Relaxed point defects in CdP2 (P43212)

Each is one defect in a periodic cell, named by the atoms that it adds and removes. Nearby atoms may have rearranged, and its site needn't be the most stable one. Unless it was free, the lattice is the bulk crystal's, which may come from another functional.

Sn in place of one P atom (Cd64P127Sn, charge -1), relaxed in r2SCAN:
192
Lattice="10.6356 10.6356 0 -10.6356 10.6356 0 0 0 19.8375" pbc="T T T"
Cd 3.329 6.121 0.944
Cd 8.642 11.436 0.945
Cd 3.331 11.459 0.949
Cd 3.329 16.76 0.948
Cd -1.983 6.122 0.953
Cd -7.308 11.45 0.957
Cd -1.99 11.453 0.952
Cd -1.985 16.763 0.951
P -3.801 4.288 1.283
P 1.515 4.293 1.288
P -9.115 9.604 1.284
P -3.8 9.615 1.288
P 1.517 9.633 1.272
P 6.831 9.603 1.288
P -3.79 14.924 1.278
P 1.514 14.927 1.293
P -2.767 2.776 2.438
P 2.552 2.788 2.45
P -8.085 8.095 2.445
P -2.763 8.105 2.443
P 2.558 8.116 2.407
P 7.86 8.093 2.448
P -0.109 5.186 2.494
P -5.425 10.506 2.491
P -0.108 10.517 2.483
P 5.205 10.504 2.479
P -2.77 13.419 2.456
P 2.55 13.423 2.457
P -5.418 15.825 2.466
P -0.107 15.827 2.496
P 5.212 15.821 2.483
P -0.113 21.134 2.472
P -1.147 3.672 3.646
P -6.45 8.982 3.633
P -1.143 9.007 3.64
P 4.165 9 3.638
P -6.456 14.333 3.636
P -1.149 19.632 3.637
P -1.147 14.32 3.654
P 4.176 14.32 3.651
Cd 0.67 1.831 3.996
Cd -4.641 7.156 3.985
Cd 0.689 7.197 3.954
Cd 5.977 7.154 3.996
Cd -4.661 12.487 4.01
Cd 0.665 12.484 3.995
Cd 5.982 12.473 3.976
Cd 0.672 17.806 4.002
Cd -1.863 4.663 5.891
Cd 3.439 4.658 5.898
Cd -7.156 9.884 5.906
Cd -1.854 9.939 5.922
Cd 3.469 9.965 5.906
Cd 8.778 9.952 5.899
Cd -1.863 15.272 5.918
Cd 3.477 15.276 5.918
P -3.722 6.457 6.249
P 1.651 6.53 6.181
P -8.975 11.665 6.182
P 1.63 11.78 6.247
P 6.923 11.761 6.222
P -3.694 11.759 6.258
P -3.701 17.084 6.258
P 1.632 17.075 6.253
P 2.641 2.651 7.281
P 0.054 5.592 7.28
P -5.206 5.42 7.431
P 2.541 8.107 7.442
P -10.51 10.691 7.371
P -5.201 10.715 7.414
P 0.125 10.743 7.41
P 5.435 10.73 7.41
P 7.832 13.376 7.419
P -5.207 16.044 7.418
P 0.119 16.047 7.411
P -2.809 8.066 7.458
P 7.836 8.075 7.453
P -2.802 13.392 7.457
P 2.53 13.394 7.453
P 2.535 18.673 7.472
P -4.302 9.11 8.611
P 1.037 9.135 8.613
P 6.327 9.104 8.617
P -4.302 14.43 8.627
P 1.023 14.43 8.613
P 6.347 14.421 8.604
P 1.022 19.736 8.6
Sn 0.973 3.777 8.746
Cd -0.808 7.327 8.941
Cd -6.163 12.617 8.92
Cd -0.819 12.623 8.943
Cd -0.916 1.852 8.968
Cd -6.123 7.299 8.973
Cd 4.475 7.275 8.961
Cd 4.512 12.615 8.953
Cd -0.814 17.938 8.953
Cd -3.281 4.496 10.848
Cd -8.643 9.848 10.849
Cd -3.326 9.816 10.858
Cd 1.999 9.822 10.873
Cd 7.257 9.781 10.896
Cd 1.991 15.144 10.864
Cd -3.346 15.154 10.878
Cd 2.112 4.573 11.015
P -1.465 6.34 11.224
P -6.829 11.689 11.224
P -1.514 11.665 11.201
P 3.802 11.669 11.22
P -1.513 16.976 11.22
P 3.808 16.973 11.219
P 3.853 6.406 11.295
P 9.073 11.582 11.253
P -5.188 5.44 12.4
P -2.535 7.846 12.363
P 2.781 7.901 12.438
P -10.52 10.744 12.418
P -5.202 10.763 12.401
P 0.108 10.771 12.401
P 5.41 10.771 12.435
P 8.085 13.143 12.368
P -7.838 13.158 12.449
P -2.548 13.169 12.365
P 2.764 13.175 12.376
P 0.115 16.079 12.412
P -2.527 18.484 12.394
P 2.767 18.487 12.366
P 0.145 5.478 12.481
P 5.456 5.474 12.473
P 1.133 1.625 13.588
P -4.163 6.952 13.565
P 1.143 7.012 13.629
P 6.503 6.973 13.622
P -4.156 12.257 13.57
P 1.14 12.273 13.571
P 6.454 12.279 13.584
P 1.152 17.584 13.575
Cd -0.673 3.471 13.902
Cd -5.983 8.793 13.901
Cd -0.683 8.82 13.914
Cd -5.95 14.098 13.943
Cd -0.674 14.108 13.909
Cd 4.649 14.118 13.907
Cd -0.649 19.426 13.925
Cd 4.677 8.804 13.952
Cd -3.463 5.987 15.821
Cd 1.856 5.996 15.844
Cd -8.794 11.3 15.833
Cd -3.47 11.308 15.83
Cd 1.849 11.305 15.825
Cd 7.164 11.306 15.832
Cd 1.851 16.624 15.83
Cd -3.458 16.623 15.857
P -1.631 4.172 16.171
P 3.69 4.179 16.181
P -6.948 9.492 16.166
P -1.639 9.498 16.176
P 3.688 9.5 16.192
P 9.003 9.491 16.177
P -1.628 14.81 16.173
P 3.687 14.813 16.168
P -0.126 5.208 17.332
P 5.194 5.215 17.342
P -5.445 10.529 17.331
P -0.128 10.532 17.33
P 5.195 10.535 17.347
P 10.508 10.526 17.34
P -0.122 15.846 17.333
P 5.194 15.849 17.327
P -2.529 2.551 17.373
P -7.845 7.87 17.368
P -2.531 7.869 17.371
P 2.792 7.874 17.387
P -7.849 13.187 17.372
P -2.528 13.188 17.371
P 2.788 13.189 17.368
P -2.525 18.508 17.387
P -1.024 1.516 18.536
P -6.339 6.834 18.531
P -1.025 6.833 18.531
P 4.3 6.838 18.541
P -6.343 12.151 18.533
P -1.023 12.155 18.534
P 4.295 12.163 18.536
P -1.016 17.468 18.538
Cd 0.813 3.329 18.875
Cd -4.503 8.649 18.873
Cd 0.808 8.649 18.87
Cd 6.13 8.646 18.879
Cd -4.505 13.962 18.871
Cd 0.815 13.964 18.874
Cd 6.133 13.968 18.869
Cd 0.817 19.279 18.873

Sn in place of one P atom (Cd64P127Sn, charge +1), relaxed in r2SCAN:
192
Lattice="10.6356 10.6356 0 -10.6356 10.6356 0 0 0 19.8375" pbc="T T T"
Cd 3.336 6.123 0.944
Cd -7.299 11.439 0.949
Cd -1.984 11.449 0.948
Cd 3.328 11.459 0.946
Cd -1.977 16.757 0.946
Cd 3.333 16.753 0.945
Cd -1.983 6.122 0.951
Cd 8.659 11.447 0.96
P -3.789 4.281 1.298
P 1.523 4.293 1.288
P -9.111 9.6 1.289
P -3.795 9.61 1.287
P 1.521 9.629 1.278
P 6.844 9.613 1.298
P -3.782 14.922 1.277
P 1.522 14.922 1.294
P 2.564 2.786 2.442
P -8.076 8.09 2.448
P -2.754 8.105 2.444
P 2.569 8.117 2.417
P -2.75 2.785 2.469
P -0.094 5.195 2.492
P 7.872 8.094 2.451
P -5.417 10.501 2.492
P -0.101 10.519 2.484
P 5.213 10.504 2.484
P -2.759 13.418 2.452
P 2.556 13.419 2.459
P -5.407 15.825 2.463
P -0.1 15.823 2.49
P 5.217 15.816 2.486
P -0.098 21.132 2.489
P -6.443 8.978 3.638
P -1.135 9.009 3.641
P 4.18 8.997 3.645
P -6.441 14.324 3.625
P -1.133 19.618 3.645
P -1.114 3.682 3.661
P -1.138 14.319 3.651
P 4.183 14.314 3.654
Cd 0.69 7.205 3.939
Cd 0.697 1.832 3.985
Cd -4.626 7.149 3.972
Cd 5.989 7.149 3.986
Cd -4.64 12.48 3.992
Cd 0.67 12.486 3.991
Cd 5.987 12.476 3.978
Cd 0.686 17.787 3.992
Cd -1.862 4.7 5.875
Cd 3.488 4.686 5.855
Cd -7.133 9.89 5.903
Cd 8.785 9.922 5.895
Cd -1.837 9.969 5.9
Cd 3.466 9.981 5.89
Cd -1.847 15.273 5.907
Cd 3.478 15.274 5.909
P 1.662 6.514 6.173
P -8.941 11.715 6.214
P 6.946 11.748 6.24
P -3.682 11.767 6.249
P 1.639 11.794 6.246
P -3.697 6.48 6.267
P -3.682 17.092 6.251
P 1.638 17.078 6.254
P 2.687 2.699 7.3
P -5.178 5.408 7.419
P 0.085 5.64 7.367
P 2.533 8.106 7.428
P -10.477 10.677 7.374
P -5.186 10.722 7.409
P 5.441 10.736 7.419
P 0.131 10.761 7.403
P -2.784 13.392 7.448
P 7.842 13.402 7.408
P -5.183 16.042 7.405
P 0.126 16.047 7.409
P -2.796 8.103 7.457
P 7.846 8.073 7.464
P 2.538 13.405 7.455
P 2.547 18.68 7.466
P -4.301 9.118 8.621
P 6.33 9.103 8.618
P 1.045 9.156 8.6
P -4.28 14.431 8.615
P 1.027 14.432 8.614
P 6.354 14.415 8.62
P 1.036 19.717 8.615
Sn 0.85 3.686 8.676
Cd 4.486 7.278 8.912
Cd -6.104 12.609 8.938
Cd -0.811 12.63 8.95
Cd -1.087 1.631 8.966
Cd -6.112 7.29 8.976
Cd -0.83 7.427 8.997
Cd 4.495 12.615 8.962
Cd -0.814 17.914 8.957
Cd -3.331 4.498 10.881
Cd 7.23 9.746 10.916
Cd -8.642 9.801 10.867
Cd -3.333 9.833 10.863
Cd 1.985 9.843 10.868
Cd -3.33 15.135 10.866
Cd 1.98 15.135 10.867
Cd 1.983 4.493 11.194
P -1.53 6.353 11.215
P 3.788 6.356 11.204
P -6.834 11.652 11.206
P -1.521 11.667 11.2
P 3.793 11.667 11.222
P -1.524 16.967 11.215
P 3.797 16.964 11.215
P 9.057 11.558 11.302
P -5.214 5.435 12.416
P 5.407 5.427 12.405
P -2.569 7.858 12.373
P 2.746 7.858 12.369
P -10.529 10.703 12.435
P -5.217 10.75 12.408
P 0.1 10.769 12.399
P 5.39 10.758 12.439
P 8.061 13.137 12.385
P -2.557 13.166 12.37
P 2.752 13.171 12.379
P 0.101 16.067 12.407
P -2.559 18.452 12.405
P 2.764 18.471 12.377
P 0.031 5.481 12.508
P -7.853 13.094 12.457
P 1.114 1.583 13.604
P -4.183 6.947 13.573
P 6.438 6.925 13.582
P 1.123 6.989 13.607
P -4.168 12.252 13.567
P 1.13 12.269 13.573
P 6.434 12.262 13.597
P 1.143 17.565 13.572
Cd -0.709 3.42 13.948
Cd -5.998 8.779 13.92
Cd -0.701 8.832 13.916
Cd 4.63 8.774 13.936
Cd -0.679 14.103 13.916
Cd 4.627 14.108 13.922
Cd -5.949 14.09 13.955
Cd -0.67 19.378 13.954
Cd -3.481 5.991 15.836
Cd -3.474 11.305 15.837
Cd 1.837 11.308 15.832
Cd 7.153 11.299 15.848
Cd -3.475 16.614 15.847
Cd 1.846 16.618 15.835
Cd 1.836 5.995 15.855
Cd -8.798 11.284 15.869
P -1.651 4.171 16.185
P 3.673 4.178 16.177
P -6.954 9.489 16.173
P -1.643 9.496 16.179
P 3.671 9.492 16.181
P 8.992 9.491 16.182
P -1.635 14.809 16.169
P 3.679 14.809 16.176
P -0.135 5.202 17.338
P 5.185 5.208 17.337
P -5.446 10.525 17.332
P -0.133 10.53 17.334
P 5.181 10.523 17.339
P -0.128 15.844 17.329
P 5.187 15.844 17.337
P -2.54 2.545 17.384
P -7.851 7.865 17.37
P -2.534 7.866 17.373
P 2.782 7.87 17.386
P 10.496 10.52 17.351
P -7.853 13.184 17.374
P -2.532 13.186 17.366
P 2.783 13.185 17.372
P -2.538 18.501 17.378
P -1.03 1.515 18.543
P -6.343 6.834 18.533
P -1.027 6.832 18.534
P 4.294 6.834 18.535
P -6.341 12.15 18.53
P -1.027 12.156 18.531
P 4.291 12.154 18.532
P -1.026 17.465 18.529
Cd 0.809 3.324 18.878
Cd -4.507 8.645 18.874
Cd 6.129 8.649 18.877
Cd 0.802 8.651 18.876
Cd -4.502 13.959 18.87
Cd 0.811 13.964 18.875
Cd 6.123 13.964 18.879
Cd 0.812 19.27 18.875

Sn in place of one P atom (Cd64P127Sn, atomic moments summing to 0.5 μB), relaxed in r2SCAN:
192
Lattice="10.6356 10.6356 0 -10.6356 10.6356 0 0 0 19.8375" pbc="T T T"
Cd 3.331 6.12 0.943
Cd 3.331 11.457 0.949
Cd 3.33 16.755 0.948
Cd -1.985 6.121 0.952
Cd -7.306 11.443 0.953
Cd -1.989 11.45 0.95
Cd 8.647 11.438 0.952
Cd -1.982 16.76 0.951
P -3.798 4.283 1.289
P 1.516 4.292 1.287
P -9.116 9.602 1.286
P -3.799 9.611 1.288
P 1.519 9.629 1.274
P 6.835 9.605 1.292
P -3.786 14.922 1.278
P 1.518 14.922 1.295
P 2.556 2.786 2.444
P -8.083 8.092 2.445
P -2.761 8.103 2.444
P 2.564 8.115 2.41
P -2.761 2.778 2.451
P -0.104 5.188 2.493
P 7.865 8.093 2.451
P -5.423 10.503 2.49
P -0.105 10.516 2.483
P 5.209 10.503 2.483
P -2.766 13.417 2.455
P 2.552 13.418 2.459
P -5.414 15.824 2.465
P -0.105 15.823 2.494
P 5.213 15.816 2.486
P -0.108 21.133 2.481
P -6.449 8.98 3.633
P -1.14 9.005 3.64
P 4.171 8.997 3.641
P -6.45 14.326 3.63
P -1.142 19.624 3.642
P -1.135 3.675 3.652
P -1.144 14.318 3.653
P 4.18 14.314 3.654
Cd 0.691 7.199 3.944
Cd 0.68 1.833 3.987
Cd -4.639 7.153 3.977
Cd 5.981 7.15 3.992
Cd -4.651 12.481 4.001
Cd 0.666 12.482 3.993
Cd 5.987 12.472 3.979
Cd 0.678 17.795 3.996
Cd -1.869 4.686 5.875
Cd 3.464 4.669 5.874
Cd -7.143 9.883 5.903
Cd -1.846 9.949 5.912
Cd 8.78 9.934 5.897
Cd 3.467 9.969 5.9
Cd -1.857 15.271 5.913
Cd 3.475 15.272 5.913
P 1.655 6.518 6.176
P -8.954 11.692 6.193
P 1.632 11.782 6.247
P 6.938 11.756 6.235
P -3.719 6.466 6.255
P -3.687 11.76 6.254
P -3.695 17.086 6.258
P 1.633 17.074 6.253
P 2.667 2.669 7.291
P 0.057 5.614 7.311
P -5.197 5.412 7.428
P 2.535 8.101 7.436
P -10.487 10.684 7.368
P -5.193 10.714 7.41
P 0.127 10.748 7.408
P 5.439 10.733 7.414
P 7.838 13.398 7.412
P -5.198 16.04 7.414
P 0.121 16.045 7.41
P -2.804 8.078 7.456
P 7.841 8.071 7.46
P -2.792 13.389 7.452
P 2.532 13.396 7.453
P 2.54 18.674 7.468
P -4.301 9.11 8.615
P 1.038 9.139 8.608
P 6.326 9.101 8.616
P -4.292 14.426 8.62
P 1.024 14.429 8.614
P 6.348 14.418 8.615
P 1.031 19.725 8.609
Sn 0.925 3.745 8.718
Cd 4.478 7.274 8.942
Cd -6.126 12.602 8.929
Cd -0.815 12.623 8.947
Cd -1.011 1.729 8.955
Cd -6.119 7.293 8.976
Cd -0.821 7.369 8.967
Cd 4.502 12.613 8.956
Cd -0.814 17.924 8.955
Cd -3.308 4.498 10.868
Cd -8.638 9.819 10.861
Cd -3.329 9.823 10.859
Cd 1.99 9.826 10.87
Cd 7.246 9.762 10.903
Cd -3.336 15.139 10.871
Cd 1.987 15.135 10.866
Cd 2.016 4.507 11.132
P -1.496 6.343 11.224
P 3.803 6.358 11.245
P -6.831 11.669 11.215
P -1.516 11.663 11.202
P 3.798 11.662 11.22
P -1.519 16.968 11.218
P 3.805 16.964 11.219
P 9.072 11.574 11.273
P -5.2 5.433 12.411
P 5.426 5.439 12.432
P -2.552 7.851 12.367
P 2.763 7.871 12.398
P -10.522 10.726 12.429
P -5.208 10.755 12.405
P 0.105 10.765 12.402
P 5.403 10.759 12.435
P 8.075 13.139 12.379
P -2.55 13.164 12.369
P 2.76 13.168 12.377
P 0.109 16.07 12.41
P -2.546 18.465 12.399
P 2.768 18.474 12.374
P 0.08 5.476 12.51
P -7.843 13.117 12.464
P 1.124 1.599 13.606
P -4.17 6.947 13.57
P 6.463 6.941 13.595
P 1.134 7.001 13.62
P -4.159 12.25 13.57
P 1.138 12.266 13.573
P 6.447 12.264 13.589
P 1.148 17.572 13.574
Cd -0.69 3.438 13.933
Cd -5.987 8.784 13.912
Cd -0.692 8.823 13.917
Cd 4.65 8.783 13.94
Cd -0.674 14.102 13.914
Cd 4.641 14.106 13.916
Cd -0.662 19.399 13.938
Cd -5.945 14.088 13.955
Cd -3.47 5.986 15.828
Cd 1.846 5.991 15.849
Cd -3.472 11.304 15.837
Cd 1.843 11.303 15.831
Cd 7.159 11.3 15.841
Cd -3.469 16.616 15.847
Cd 1.849 16.619 15.834
Cd -8.795 11.288 15.857
P -1.642 4.168 16.181
P 3.683 4.177 16.179
P -6.949 9.487 16.17
P -1.641 9.495 16.179
P 3.679 9.492 16.184
P 8.997 9.488 16.179
P -1.632 14.808 16.171
P 3.684 14.808 16.172
P -0.131 5.202 17.336
P 5.19 5.209 17.341
P -5.445 10.525 17.332
P -0.131 10.528 17.334
P 5.188 10.525 17.341
P 10.502 10.518 17.346
P -0.125 15.842 17.332
P 5.192 15.843 17.331
P -2.536 2.544 17.38
P -7.848 7.865 17.371
P -2.532 7.864 17.373
P 2.787 7.868 17.385
P -7.85 13.184 17.375
P -2.53 13.186 17.37
P 2.786 13.185 17.371
P -2.532 18.5 17.38
P -1.028 1.51 18.54
P -6.341 6.83 18.532
P -1.026 6.83 18.533
P 4.298 6.834 18.538
P -6.342 12.148 18.533
P -1.024 12.154 18.533
P 4.293 12.154 18.533
P -1.022 17.464 18.534
Cd 0.81 3.323 18.876
Cd -4.505 8.644 18.875
Cd 0.806 8.647 18.873
Cd 6.131 8.645 18.879
Cd -4.504 13.958 18.872
Cd 0.814 13.963 18.876
Cd 6.127 13.963 18.874
Cd 0.814 19.272 18.876

Ga in place of one P atom (Cd32GaP63, charge -2), relaxed in r2SCAN:
96
Lattice="10.6356 0 0 0 10.6356 0 0 0 19.8375" pbc="T T T"
Cd 3.334 0.802 0.947
Cd 8.647 0.808 0.945
Cd 3.32 6.119 0.955
Cd 8.647 6.111 0.967
P 1.512 4.279 1.292
P 6.834 4.279 1.297
P 1.517 9.6 1.291
P 6.831 9.604 1.294
P 2.551 2.774 2.452
P 7.871 2.776 2.462
P 5.209 5.179 2.494
P 10.529 5.174 2.499
P 2.552 8.098 2.458
P 7.869 8.099 2.457
P 5.209 10.5 2.495
P 10.529 10.502 2.492
P 4.176 3.673 3.653
P 9.494 3.677 3.666
P 4.176 8.999 3.659
P 9.49 9.003 3.66
Cd 0.675 1.842 4.006
Cd 5.985 1.837 4.001
Cd 0.662 7.16 3.992
Cd 5.986 7.162 3.999
Cd 3.473 4.611 5.923
Cd 8.784 4.652 5.923
Cd 3.482 9.953 5.927
Cd 8.794 9.958 5.937
P 1.639 1.125 6.246
P 6.94 1.128 6.244
P 1.631 6.409 6.211
P 6.945 6.464 6.248
P 0.14 0.09 7.415
P 5.44 0.106 7.428
P 7.844 2.765 7.422
P 0.126 5.416 7.412
P 5.439 5.426 7.407
P 2.537 8.043 7.395
P 2.533 2.744 7.459
P 7.842 8.08 7.464
P 1.021 3.784 8.61
P 6.356 3.811 8.598
P 1.081 9.107 8.592
P 6.334 9.111 8.626
Cd 4.526 1.996 9.001
Cd 9.797 1.968 8.982
Cd 4.482 7.306 8.969
Cd 9.857 7.331 8.974
Cd 2.001 4.48 10.882
Cd 7.29 4.524 10.889
Cd 1.911 9.873 10.901
Cd 7.302 9.863 10.898
P 3.812 1.035 11.226
P 9.027 1.075 11.182
P 3.799 6.342 11.224
P 9.101 6.372 11.207
Ga 0.114 0.134 12.444
P 5.416 0.154 12.434
P 2.848 2.596 12.409
P 8.042 2.592 12.379
P 0.093 5.435 12.374
P 5.426 5.461 12.42
P 2.735 7.848 12.351
P 8.092 7.875 12.407
P 6.466 1.654 13.598
P 1.231 1.783 13.64
P 1.129 6.913 13.558
P 6.449 6.976 13.576
Cd 4.698 3.49 13.931
Cd 9.981 3.462 13.895
Cd 4.602 8.802 13.885
Cd 10.034 8.855 13.91
Cd 7.226 0.624 15.792
Cd 1.842 0.692 15.799
Cd 1.859 5.95 15.789
Cd 7.169 6.017 15.828
P 3.704 4.158 16.201
P 8.999 4.183 16.165
P 9.016 9.428 16.201
P 3.678 9.498 16.182
P 10.508 5.204 17.33
P 5.205 10.516 17.33
P 10.505 10.515 17.346
P 2.812 2.539 17.412
P 8.111 2.541 17.357
P 5.195 5.218 17.353
P 8.1 7.848 17.447
P 2.772 7.856 17.358
P 9.613 1.514 18.538
P 4.27 6.833 18.543
P 4.33 1.508 18.554
P 9.626 6.805 18.574
Cd 0.817 3.328 18.853
Cd 6.159 3.329 18.855
Cd 0.812 8.642 18.859
Cd 6.11 8.635 18.878

Ga in place of one P atom (Cd32GaP63, charge +2), loosely relaxed in r2SCAN:
96
Lattice="10.6356 0 0 0 10.6356 0 0 0 19.8375" pbc="T T T"
Cd 3.337 0.815 0.987
Cd 8.653 0.816 0.979
Cd 3.345 6.131 0.982
Cd 8.661 6.146 0.967
P 1.529 4.3 1.309
P 6.853 4.309 1.31
P 1.526 9.618 1.308
P 6.852 9.608 1.306
P 2.561 2.789 2.468
P 7.882 2.794 2.464
P 5.222 5.192 2.506
P 10.538 5.198 2.496
P 2.561 8.105 2.466
P 7.886 8.102 2.472
P 5.224 10.499 2.499
P 10.536 10.513 2.502
P 4.189 3.682 3.661
P 9.507 3.691 3.658
P 4.189 8.995 3.661
P 9.507 9.005 3.666
Cd 5.997 1.849 3.982
Cd 0.675 1.855 3.99
Cd 0.677 7.169 3.992
Cd 5.996 7.164 3.991
Cd 3.454 4.631 5.9
Cd 8.771 4.658 5.884
Cd 3.451 9.955 5.89
Cd 8.754 9.956 5.898
P 1.625 1.133 6.248
P 6.918 1.124 6.255
P 1.612 6.444 6.256
P 6.931 6.448 6.253
P 0.112 0.102 7.395
P 5.407 0.095 7.418
P 7.816 2.763 7.421
P 0.107 5.408 7.413
P 5.432 5.4 7.415
P 2.499 8.076 7.443
P 7.815 8.076 7.449
P 2.524 2.752 7.451
P 1.011 3.785 8.61
P 6.327 3.782 8.622
P 0.968 9.105 8.603
P 6.28 9.086 8.597
Cd 4.49 1.98 8.947
Cd 9.805 1.999 8.858
Cd 4.465 7.263 8.918
Cd 9.773 7.273 8.927
Cd 2.367 9.653 10.618
Cd 1.968 4.519 10.838
Cd 7.297 4.551 10.841
Cd 7.136 9.733 10.872
P 8.861 1.01 11.038
P 3.827 1.033 11.248
P 3.789 6.343 11.215
P 9.112 6.349 11.221
P 2.718 2.532 12.362
P 8.095 2.525 12.358
P 0.108 5.45 12.395
P 5.409 5.438 12.405
P 8.056 7.842 12.386
P 2.787 7.852 12.404
P 5.395 0.12 12.489
Ga 10.446 0.423 12.604
P 6.459 1.662 13.573
P 1.153 6.943 13.568
P 6.437 6.925 13.594
P 1.289 1.755 13.803
Cd 4.629 3.494 13.932
Cd 10.031 3.514 13.968
Cd 9.916 8.637 14.026
Cd 4.645 8.758 13.995
Cd 7.15 5.978 15.846
Cd 7.128 0.734 15.873
Cd 1.854 6.003 15.871
Cd 1.911 0.665 15.998
P 3.68 4.17 16.197
P 8.994 4.19 16.183
P 3.705 9.494 16.224
P 8.986 9.561 16.191
P 5.196 5.206 17.347
P 10.505 5.216 17.347
P 8.112 7.884 17.347
P 8.108 2.578 17.39
P 2.797 7.872 17.407
P 5.211 10.535 17.382
P 10.511 10.543 17.365
P 2.814 2.576 17.458
P 9.61 6.855 18.522
P 4.332 1.53 18.588
P 9.603 1.53 18.554
P 4.307 6.825 18.554
Cd 0.8 3.342 18.913
Cd 6.146 3.35 18.913
Cd 0.816 8.649 18.908
Cd 6.135 8.639 18.904

Ga in place of one P atom (Cd64GaP127), relaxed in r2SCAN:
192
Lattice="10.6356 10.6356 0 -10.6356 10.6356 0 0 0 19.8375" pbc="T T T"
Cd -1.987 6.133 0.962
Cd 3.33 6.126 0.959
Cd -1.99 11.446 0.957
Cd 3.326 11.441 0.955
Cd 8.647 11.446 0.96
Cd -7.3 11.45 0.968
Cd -1.991 16.771 0.951
Cd 3.328 16.763 0.961
P -3.798 4.293 1.299
P 1.513 4.293 1.306
P -9.116 9.613 1.302
P -3.801 9.609 1.304
P 1.514 9.606 1.301
P 6.836 9.606 1.294
P -3.8 14.931 1.305
P 1.515 14.926 1.297
P -2.767 2.783 2.46
P 2.546 2.784 2.465
P -0.112 5.189 2.503
P -8.083 8.104 2.461
P -2.767 8.103 2.466
P 2.546 8.097 2.463
P 7.866 8.1 2.461
P -5.424 10.505 2.505
P -0.11 10.506 2.498
P 5.207 10.5 2.491
P -2.769 13.418 2.461
P 2.548 13.416 2.455
P -5.43 15.82 2.502
P -0.115 15.822 2.49
P 5.209 15.821 2.495
P -0.11 21.141 2.5
P -1.145 3.68 3.662
P -6.458 8.996 3.662
P -1.145 9.002 3.664
P 4.174 8.996 3.657
P -6.466 14.314 3.666
P -1.145 14.316 3.659
P 4.176 14.309 3.652
P -1.145 19.632 3.66
Cd 0.667 1.842 4.005
Cd -4.649 7.158 3.999
Cd 0.664 7.158 4.008
Cd 5.982 7.156 4.002
Cd -4.649 12.479 4.005
Cd 0.667 12.478 3.998
Cd 5.986 12.473 3.993
Cd 0.668 17.794 3.989
Cd -1.85 4.639 5.921
Cd 3.451 4.626 5.928
Cd -7.165 9.962 5.916
Cd -1.859 9.961 5.92
Cd 3.456 9.953 5.912
Cd 8.773 9.954 5.918
Cd -1.863 15.266 5.919
Cd 3.468 15.261 5.908
P 1.631 17.066 6.233
P -3.69 6.45 6.253
P 1.614 6.44 6.265
P -9.009 11.768 6.263
P -3.699 11.77 6.266
P 1.623 11.767 6.255
P 6.931 11.766 6.256
P -3.699 17.08 6.259
P -5.2 5.411 7.407
P 0.112 5.407 7.438
P -10.51 10.716 7.415
P -5.205 10.737 7.431
P 0.117 10.735 7.419
P 5.422 10.732 7.417
P 7.838 13.391 7.447
P -5.206 16.041 7.418
P 0.118 16.049 7.402
P 2.533 18.69 7.424
P 2.513 2.752 7.478
P -2.799 8.077 7.453
P 2.516 8.071 7.452
P 7.829 8.071 7.458
P -2.802 13.392 7.467
P 2.525 13.387 7.454
P 0.995 3.77 8.642
P -4.303 9.108 8.621
P 1.017 9.112 8.617
P 6.305 9.093 8.607
P -4.311 14.423 8.627
P 1.014 14.426 8.603
P 6.339 14.432 8.615
P 1.034 19.72 8.593
Cd -0.816 17.934 8.941
Cd -0.858 1.923 8.971
Cd -6.137 7.29 8.951
Cd -0.824 7.308 8.955
Cd 4.475 7.278 8.956
Cd -6.154 12.606 8.994
Cd -0.821 12.615 8.96
Cd 4.501 12.62 8.966
Cd 1.99 15.122 10.846
Cd -3.35 4.534 10.864
Cd 1.961 4.464 10.91
Cd -8.587 9.676 10.854
Cd -3.347 9.82 10.878
Cd 1.97 9.821 10.877
Cd 7.217 9.85 10.852
Cd -3.346 15.139 10.878
P 3.782 6.324 11.221
P -1.535 6.369 11.209
P -6.872 11.619 11.238
P -1.531 11.658 11.214
P 3.773 11.665 11.219
P 8.952 11.68 11.233
P 3.814 16.945 11.214
P -1.526 16.982 11.202
Ga 0.193 0.208 12.255
P -5.207 5.437 12.422
P 5.417 5.446 12.424
P 0.079 5.465 12.409
P 2.756 7.845 12.375
P -2.566 7.862 12.389
P -5.224 10.756 12.415
P 0.09 10.761 12.417
P 5.384 10.785 12.437
P -7.876 13.16 12.442
P -2.565 13.165 12.376
P 2.739 13.171 12.38
P 8.018 13.249 12.394
P 0.098 16.05 12.388
P 2.807 18.437 12.399
P -2.553 18.509 12.351
P -4.181 6.949 13.587
P 1.13 6.954 13.577
P 6.46 6.963 13.567
P -4.183 12.263 13.578
P 1.123 12.268 13.58
P 6.417 12.311 13.579
P 1.19 17.503 13.559
P 1.145 1.775 13.72
Cd -0.708 3.525 13.926
Cd -5.974 8.798 13.943
Cd -0.68 8.79 13.924
Cd 4.63 8.79 13.917
Cd -5.981 14.103 13.926
Cd -0.69 14.096 13.918
Cd 4.609 14.123 13.922
Cd -0.653 19.213 13.988
Cd -3.481 6 15.847
Cd 1.84 5.98 15.837
Cd -3.476 11.311 15.839
Cd 1.843 11.309 15.835
Cd 7.153 11.345 15.814
Cd -3.484 16.623 15.826
Cd -8.759 11.345 15.869
Cd 1.853 16.622 15.87
P -1.653 4.195 16.194
P 3.688 4.173 16.191
P -6.951 9.511 16.192
P -1.637 9.499 16.181
P 3.677 9.493 16.177
P 9.026 9.544 16.155
P -1.637 14.821 16.174
P 3.681 14.813 16.19
P -0.137 5.219 17.347
P 5.195 5.219 17.342
P -0.13 10.536 17.34
P 5.191 10.535 17.324
P -0.134 15.852 17.342
P 5.186 15.851 17.348
P -2.521 18.531 17.333
P -2.539 2.559 17.383
P -7.849 7.881 17.384
P -2.534 7.879 17.385
P 2.785 7.87 17.382
P -5.436 10.534 17.355
P 10.531 10.545 17.35
P -7.826 13.2 17.427
P -2.531 13.196 17.374
P 2.784 13.185 17.381
P -1.03 1.522 18.541
P -6.347 6.84 18.546
P -1.027 6.846 18.547
P 4.3 6.844 18.542
P -1.029 12.159 18.539
P 4.294 12.15 18.537
P -1.034 17.49 18.518
P -6.313 12.161 18.568
Cd 0.805 3.339 18.885
Cd -4.505 8.649 18.888
Cd 0.808 8.654 18.881
Cd 6.134 8.662 18.865
Cd -4.49 13.979 18.884
Cd 0.811 13.964 18.881
Cd 6.126 13.966 18.885
Cd 0.814 19.286 18.888
